Cu2ZnI4 (P-42m)

Cu2ZnI4 was built from Cu2ZnBr4 (P-42m; itself a constructed crystal) by replacing Br by I.

Our DFT code relaxed the cell in HSE06, with our DFT code's soft PAW datasets, plane waves to 420 eV, Gaussian smearing of 0.02 eV. A copy was also relaxed with r2SCAN (our DFT code) and the machine-learned potential PET-OMat-S.

Computing times, on virtual CPUs of a shared AMD EPYC server
Method | k-points | One run
HSE06 (our DFT code) | 5×5×5 | 96 s on 4 CPUs
r2SCAN (our DFT code) | 5×5×5 | 73 s on 1 CPU
revTPSS (VASP) | 5×5×5 | not given
OFR2 (VASP) | 5×5×5 | not given
DD-RSH-CAM (our DFT code) | 3×3×3 | 1.8 min on 1 CPU
PET-OMat-S | n/a | under 1 s on 1 CPU
One run is the wall time to compute the 7-atom cell from scratch, at fixed geometry with those k-points, plus any analysis of its bands, orbitals and charges, which differs between methods. One run of DD-RSH-CAM (our DFT code) leaves out the run for its permittivity.

Spin-orbit coupling is left out of the properties listed below, though the crystal holds I. The formation energy's elemental references include the I2 molecule.

Property | HSE06 | r2SCAN | PET-OMat-S
Band gap (eV) | 2.76 | 1.82 | n/a
Formation energy (eV/atom) | −0.606 | −0.546 | −0.454
Volume per atom (Å³) | 32.18 | 31.15 | 31.94
Bulk modulus (GPa) | n/a | n/a | 23
Harmonic-mean hole mass (m_e) | n/a | 0.69 | n/a
Shear modulus (GPa) | n/a | n/a | 12

In HSE06 the gap is direct. The tight-binding model GFN1-xTB disagrees on the harmonic-mean hole mass, giving 1.04 m_e. The hybrid DD-RSH-CAM in our DFT code disagrees on the band gap, giving 3.80 eV.

At 0 K, HSE06 finds no imaginary vibration at the zone centre.

The crystal is tetragonal (P-42m). Its primitive cell in JSON:
{"lattice_angstrom": [[6.1379, 0.0, 0.0], [0.0, 6.1379, 0.0], [0.0, 0.0, 5.9793]], "species": ["Cu", "Cu", "Zn", "I", "I", "I", "I"], "fractional": [[0.0, 0.5, 0.0], [0.5, 0.0, 0.0], [0.5, 0.5, 0.5], [0.7527, 0.2473, 0.2528], [0.2473, 0.2473, 0.7472], [0.2473, 0.7527, 0.2528], [0.7527, 0.7527, 0.7472]]}